Relaxed crystal structures

Ti2SnSe6 (P-31m), relaxed in r2SCAN+rVV10:
{"group": "P-31m", "cell": {"a": 6.356, "c": 6.102}, "sites": [["Sn", "1a", 0, 0, 0], ["Ti", "2c", "1/3", "2/3", 0], ["Se", "6k", 0.349, 0, 0.2508]]}

ZrTi2Se6 (P-31m), relaxed in r2SCAN+rVV10:
{"group": "P-31m", "cell": {"a": 6.295, "c": 6.109}, "sites": [["Zr", "1a", 0, 0, 0], ["Ti", "2c", "1/3", "2/3", 0], ["Se", "6k", 0.3464, 0, 0.251]]}

MnTi2Se6 (P-31m), relaxed in r2SCAN+rVV10:
{"group": "P-31m", "cell": {"a": 6.095, "c": 6.14}, "sites": [["Mn", "1a", 0, 0, 0], ["Ti", "2c", "1/3", "2/3", 0], ["Se", "6k", 0.3264, 0, 0.2449]]}

MnTi2Se6 (P-31m), relaxed in rev-vdW-DF2:
{"group": "P-31m", "cell": {"a": 6.018, "c": 6.102}, "sites": [["Mn", "1a", 0, 0, 0], ["Ti", "2c", "1/3", "2/3", 0], ["Se", "6k", 0.3254, 0, 0.2516]]}

ScTi2Se6 (P-31m), relaxed in r2SCAN+rVV10:
{"group": "P-31m", "cell": {"a": 6.277, "c": 5.984}, "sites": [["Sc", "1a", 0, 0, 0], ["Ti", "2c", "1/3", "2/3", 0], ["Se", "6k", 0.3472, 0, 0.254]]}

ScTi3Se6S2 (P-3m1), relaxed in r2SCAN+rVV10:
{"group": "P-3m1", "cell": {"a": 7.12, "c": 5.945}, "sites": [["Sc", "1a", 0, 0, 0], ["Ti", "3e", 0.5, 0, 0], ["Se", "6i", 0.1725, 0.8275, 0.2615], ["S", "2d", "1/3", "2/3", 0.7766]]}

ScTi2Se6 (C2/m), relaxed in r2SCAN+rVV10:
{"group": "C2/m", "cell": {"a": 18.914, "b": 3.604, "c": 5.984, "beta": 90.38}, "sites": [["Sc", "2a", 0, 0, 0], ["Ti", "4i", 0.3337, 0, 0.0033], ["Se", "4i", 0.1173, 0, 0.2535], ["Se", "4i", 0.4386, 0, 0.2606], ["Se", "4i", 0.7773, 0, 0.2495]]}

MnScTi4Se12 (P-31m), relaxed in r2SCAN+rVV10:
{"group": "P-31m", "cell": {"a": 6.194, "c": 11.94}, "sites": [["Sc", "1a", 0, 0, 0], ["Mn", "1b", 0, 0, 0.5], ["Ti", "2c", "1/3", "2/3", 0], ["Ti", "2d", "1/3", "2/3", 0.5], ["Se", "6k", 0.3474, 0, 0.1294], ["Se", "6k", 0.3264, 0, 0.6237]]}

MnTi3Se6S2 (C2/m), relaxed in r2SCAN+rVV10:
{"group": "C2/m", "cell": {"a": 12.097, "b": 6.975, "c": 6.011, "beta": 89.33}, "sites": [["Mn", "2a", 0, 0, 0], ["Ti", "2b", 0, 0.5, 0], ["Ti", "4e", 0.25, 0.25, 0], ["S", "4i", 0.162, 0, 0.2195], ["Se", "4i", 0.665, 0, 0.2588], ["Se", "8j", 0.4171, 0.2542, 0.2536]]}

CoTi3Se6S2 (C2/m), relaxed in r2SCAN+rVV10:
{"group": "C2/m", "cell": {"a": 11.862, "b": 6.868, "c": 6.023, "beta": 89.19}, "sites": [["Co", "2a", 0, 0, 0], ["Ti", "2b", 0, 0.5, 0], ["Ti", "4e", 0.25, 0.25, 0], ["S", "4i", 0.1587, 0, 0.2173], ["Se", "4i", 0.6645, 0, 0.2647], ["Se", "8j", 0.4185, 0.2601, 0.2526]]}

CrTi3Se6S2 (C2/m), relaxed in r2SCAN+rVV10:
{"group": "C2/m", "cell": {"a": 12.042, "b": 6.957, "c": 6.001, "beta": 89.82}, "sites": [["Cr", "2a", 0, 0, 0], ["Ti", "2b", 0, 0.5, 0], ["Ti", "4e", 0.25, 0.25, 0], ["S", "4i", 0.1654, 0, 0.2223], ["Se", "4i", 0.6659, 0, 0.2611], ["Se", "8j", 0.417, 0.2521, 0.2565]]}

CrTi3Se6S2 (P-3m1), relaxed in r2SCAN+rVV10:
{"group": "P-3m1", "cell": {"a": 3.509, "c": 23.269}, "sites": [["Cr", "1a", 0, 0, 0], ["Ti", "2c", 0, 0, 0.2387], ["Ti", "1b", 0, 0, 0.5], ["S", "2d", "1/3", "2/3", 0.0543], ["Se", "2d", "1/3", "2/3", 0.3047], ["Se", "2d", "1/3", "2/3", 0.5659], ["Se", "2d", "1/3", "2/3", 0.8271]]}

CrTi3Se6S2 (R-3m), relaxed in r2SCAN+rVV10:
{"group": "R-3m", "cell": {"a": 7.063, "c": 17.496}, "sites": [["Cr", "3a", 0, 0, 0], ["Ti", "9d", 0.5, 0, 0.5], ["S", "6c", 0, 0, 0.2422], ["Se", "18h", 0.1696, 0.8304, 0.0811]]}

CrTi3Se6S2 (Cm), relaxed in r2SCAN+rVV10:
{"group": "Cm", "cell": {"a": 12.078, "b": 6.962, "c": 5.964, "beta": 89.85}, "sites": [["Cr", "2a", 0, 0, 0], ["Ti", "2a", 0.5001, 0, 0.0059], ["Ti", "4b", 0.256, 0.2504, 0.0012], ["S", "4b", 0.4194, 0.2517, 0.2267], ["Se", "4b", 0.5857, 0.2517, 0.7459], ["Se", "2a", 0.1668, 0, 0.2516], ["Se", "2a", 0.8369, 0, 0.7374], ["Se", "2a", 0.6691, 0, 0.2583], ["Se", "2a", 0.3362, 0, 0.735]]}
